Relaxed point defects in V2Hf3Si3 (P63/mcm)

Each is one defect in a periodic cell, named by the atoms that it adds and removes. Nearby atoms may have rearranged, and its site needn't be the most stable one. Unless it was free, the lattice is the bulk crystal's, which may come from another functional.

One Hf vacancy (Hf35Si36V24, net moment 0.1 μB), relaxed in r2SCAN:
95
Lattice="7.6081 0 -10.252 -3.8041 6.5888 -10.252 0 0 30.756" pbc="T T T"
Hf 2.854 4.944 -14.097
Si 2.285 3.959 -11.533
Hf 6.67 1.607 -8.969
Si 5.328 3.939 -8.973
Hf 2.841 4.964 -8.971
V 3.801 2.198 -7.689
V 0.017 4.377 -7.673
Hf 5.706 0 -6.403
Si 2.284 3.958 -6.411
Hf -2.862 4.967 -6.425
V 3.8 2.195 -5.126
V 0.003 4.399 -5.12
Si -2.281 3.956 -3.859
Hf 2.855 4.943 -3.852
Si 4.563 0 -3.836
Si 1.522 2.634 -3.823
Si 5.326 3.951 -3.849
V 3.805 2.192 -2.566
V 0.001 4.39 -2.559
Hf 5.695 0 -1.272
Hf 0.943 1.62 -1.26
Si -1.519 2.636 -1.269
Si 2.278 3.943 -1.301
Hf -2.849 4.944 -1.288
Hf 4.754 4.935 -1.282
Si 3.046 0 -1.212
V 3.822 2.212 -0.014
V 0.009 4.386 0.008
Si 4.438 0 1.282
Hf 6.645 1.625 1.281
Si 1.559 2.522 1.283
Si 5.321 3.949 1.285
Hf 2.826 4.907 1.283
V 3.821 2.212 2.579
V 0.009 4.387 2.557
Si 3.044 0 3.774
Hf 5.692 0 3.836
Hf 0.942 1.622 3.827
Si -1.521 2.636 3.838
Si 6.088 2.631 3.841
Hf -2.851 4.944 3.841
Si 2.279 3.943 3.865
Hf 4.755 4.937 3.856
V 3.807 2.19 5.132
V 0.003 4.387 5.122
Hf 1.907 0 6.404
Si 4.563 0 6.408
Hf -0.95 1.645 6.407
Si 1.524 2.632 6.393
Hf 2.854 4.942 6.418
V 3.806 2.198 7.693
V -0.001 4.393 7.69
Si 3.05 0 8.974
Hf 5.715 0 8.976
Hf 0.955 1.645 8.964
Si -1.519 2.63 8.971
Si 2.285 3.953 8.983
V 3.813 2.203 10.26
V -0.004 4.392 10.253
Hf 1.907 0 11.533
Si 4.568 0 11.533
Hf 6.63 1.682 11.535
Si 1.524 2.65 11.531
Hf 2.865 4.982 11.535
V 3.813 2.202 12.809
V -0.003 4.391 12.815
Si 3.049 0 14.094
Hf 5.714 0 14.092
Hf 0.953 1.645 14.093
Si 2.283 3.953 14.09
V 3.807 2.202 15.374
V -0.004 4.394 15.378
Hf 1.903 0 16.662
Si 4.564 0 16.653
Hf -0.949 1.645 16.652
Si 1.522 2.638 16.655
Si -2.282 3.955 16.681
V 3.803 2.196 17.942
V 0.001 4.397 17.938
Si 3.038 0 19.232
Hf 5.703 0 19.221
Hf 0.949 1.654 19.222
Si -1.526 2.646 19.203
Hf -2.861 4.969 19.244
V 3.8 2.197 20.505
V 0.018 4.376 20.49
Hf 1.874 0 21.787
Si 4.543 0 21.787
Si 1.517 2.64 21.789
Si -2.245 4.067 21.787
Si 3.039 0 24.342
Hf 0.951 1.652 24.36
Si -1.525 2.646 24.369
Hf 1.907 0 26.914
Hf -0.95 1.647 26.922

One V vacancy (Hf36Si36V23, net moment 2.3 μB), relaxed in r2SCAN:
95
Lattice="7.6081 0 -10.252 -3.8041 6.5888 -10.252 0 0 30.756" pbc="T T T"
Si 5.325 3.95 -14.099
Hf 2.854 4.939 -14.094
Si 0.763 6.588 -14.097
Si 6.081 2.636 -11.561
Si 2.287 3.943 -11.531
Hf 4.753 4.931 -11.534
Hf 1.912 6.582 -11.537
V 3.821 2.206 -10.252
V 0 4.393 -10.254
Hf 6.647 1.651 -8.97
Hf 2.854 4.937 -8.968
Si 5.323 3.948 -8.943
V 3.788 2.2 -7.683
V 0 4.393 -7.69
Hf 5.705 0.002 -6.41
Si 6.083 2.636 -6.405
Si 2.277 3.955 -6.404
Hf -2.852 4.94 -6.411
Hf 4.748 4.947 -6.399
Si -0.76 6.583 -6.404
V 3.804 2.197 -5.126
V 0 4.393 -5.104
Hf 2.86 4.947 -3.853
Si 1.525 2.636 -3.847
V 3.82 2.2 -2.569
V 0 4.393 -2.542
Si 3.05 0.009 -1.279
Hf 0.961 1.651 -1.282
Si 2.285 3.948 -1.309
Hf 4.755 4.937 -1.284
V 3.787 2.206 0
Hf 1.906 0.003 1.284
Si 4.568 0 1.271
Si 1.527 2.636 1.309
Si 5.321 3.943 1.279
Hf 2.855 4.931 1.282
V 0 4.393 2.542
V 3.809 2.181 2.569
Hf 5.704 0 3.841
Si 2.283 3.95 3.847
Hf 4.754 4.939 3.842
Hf 0.949 1.639 3.853
V 3.803 2.196 5.126
V 0 4.393 5.104
Hf 1.894 0.003 6.399
Si 4.562 0.002 6.405
Hf -0.952 1.649 6.411
Hf 6.654 1.647 6.41
Si 1.517 2.639 6.404
Si -2.277 3.955 6.404
Hf 2.852 4.94 6.411
Si 0.76 6.583 6.404
V 3.793 2.208 7.683
V 0 4.393 7.69
Si 3.047 0.004 8.943
Hf 5.698 0.007 8.97
Hf 0.955 1.649 8.968
Si -1.52 2.633 8.981
Si 6.076 2.637 8.973
Si 2.284 3.956 8.981
V 3.804 2.177 10.252
V 0 4.393 10.254
Hf 1.91 0.007 11.534
Hf -0.94 1.642 11.537
Hf 6.653 1.649 11.536
Si 1.532 2.637 11.531
Hf 2.852 4.954 11.537
Hf -1.912 6.582 11.537
Si 4.562 0.004 11.561
V 3.815 2.208 12.821
V 0 4.393 12.814
Si 3.046 0.002 14.099
Hf 5.714 0.003 14.105
Hf 0.954 1.647 14.094
Si -1.519 2.634 14.097
Si 2.282 3.956 14.097
Si -0.763 6.588 14.097
V 3.805 2.196 15.378
V 0 4.393 15.378
Hf 1.904 0 16.663
Hf 6.659 1.639 16.651
Si 1.519 2.634 16.659
Si -2.282 3.956 16.659
V 3.799 2.181 17.935
V 0 4.393 17.942
Si 3.04 0 19.233
Hf 5.702 0.003 19.22
Hf 0.94 1.642 19.219
Hf -2.852 4.954 19.219
Si 4.559 0.009 21.783
Si 1.52 2.633 21.775
Si -2.284 3.956 21.775
Hf 0.952 1.649 24.345
Si -1.517 2.639 24.352
Hf 1.904 0.002 26.914

One Si vacancy (Hf36Si35V24, net moment 0.7 μB), relaxed in r2SCAN:
95
Lattice="7.6081 0 -10.252 -3.8041 6.5888 -10.252 0 0 30.756" pbc="T T T"
Si 5.316 3.949 -14.101
Hf 2.845 4.942 -14.092
Si 6.089 2.63 -11.521
Si 2.271 3.955 -11.537
Hf 4.742 4.937 -11.53
Si 5.302 3.94 -8.97
Hf 2.798 4.964 -8.968
V 3.798 2.194 -7.69
V 0.012 4.318 -7.656
Hf 5.695 0 -6.402
Si 6.086 2.634 -6.416
Si 2.273 3.958 -6.403
Hf 4.742 4.943 -6.414
Hf -2.853 4.964 -6.419
V 3.8 2.194 -5.13
V -0.003 4.374 -5.102
Si 5.321 3.956 -3.851
Hf 2.846 4.948 -3.856
Si 4.558 0 -3.833
Hf 6.649 1.646 -3.84
Si 1.519 2.638 -3.834
V 3.803 2.215 -2.587
V -0.013 4.391 -2.557
Si 3.08 0 -1.33
Hf 5.698 0 -1.271
Hf 0.955 1.623 -1.26
Si 6.075 2.633 -1.285
Si 2.266 3.953 -1.3
Hf 4.745 4.943 -1.284
V 3.809 2.276 -0.037
V -0.001 4.379 0.01
Hf 2.427 0 1.282
Hf -0.924 1.617 1.283
Hf 6.602 1.625 1.284
Si 1.56 2.577 1.287
Si 5.318 3.963 1.278
Hf 2.835 4.942 1.28
V 3.816 2.271 2.596
V -0.001 4.381 2.557
Hf 5.691 0 3.829
Hf 0.951 1.625 3.833
Si 6.078 2.631 3.849
Hf 4.747 4.94 3.843
Si 3.074 0 3.9
Si 2.269 3.952 3.859
V -0.008 4.393 5.123
V 3.801 2.215 5.15
Hf 1.891 0 6.416
Si 4.552 0 6.399
Hf 6.65 1.641 6.396
Si 1.512 2.639 6.403
Si 5.323 3.951 6.418
Hf 2.851 4.945 6.415
V 3.791 2.197 7.695
V -0.003 4.395 7.688
Si 3.029 0 8.983
Hf 5.692 0 8.97
Hf 0.938 1.652 8.974
Si 6.07 2.636 8.952
Si 2.285 3.958 8.983
V -0.007 4.396 10.249
V 3.803 2.21 10.262
Hf 1.877 0 11.535
Si 4.546 0 11.535
Hf 6.639 1.647 11.532
Si 1.498 2.649 11.534
Hf 2.88 4.972 11.535
V 3.803 2.208 12.809
V -0.006 4.395 12.814
Si 3.034 0 14.086
Hf 5.696 0 14.097
Hf 0.938 1.645 14.09
Si 6.073 2.637 14.111
Si 2.282 3.955 14.088
V 3.796 2.196 15.375
V -0.004 4.395 15.374
Hf 1.896 0 16.649
Si 4.559 0 16.655
Hf 6.655 1.644 16.667
Si 1.517 2.633 16.653
V 3.801 2.194 17.94
V -0.001 4.374 17.917
Si 3.033 0 19.219
Hf 5.691 0 19.22
Hf 0.941 1.646 19.22
Hf -2.849 4.965 19.244
V 3.797 2.193 20.501
V 0.005 4.313 20.467
Hf 1.9 0 21.784
Si 4.563 0 21.786
Si 1.514 2.625 21.782
Si -2.244 4.012 21.791
Si 3.035 0 24.345
Hf 0.943 1.649 24.347
Hf 1.897 0 26.914
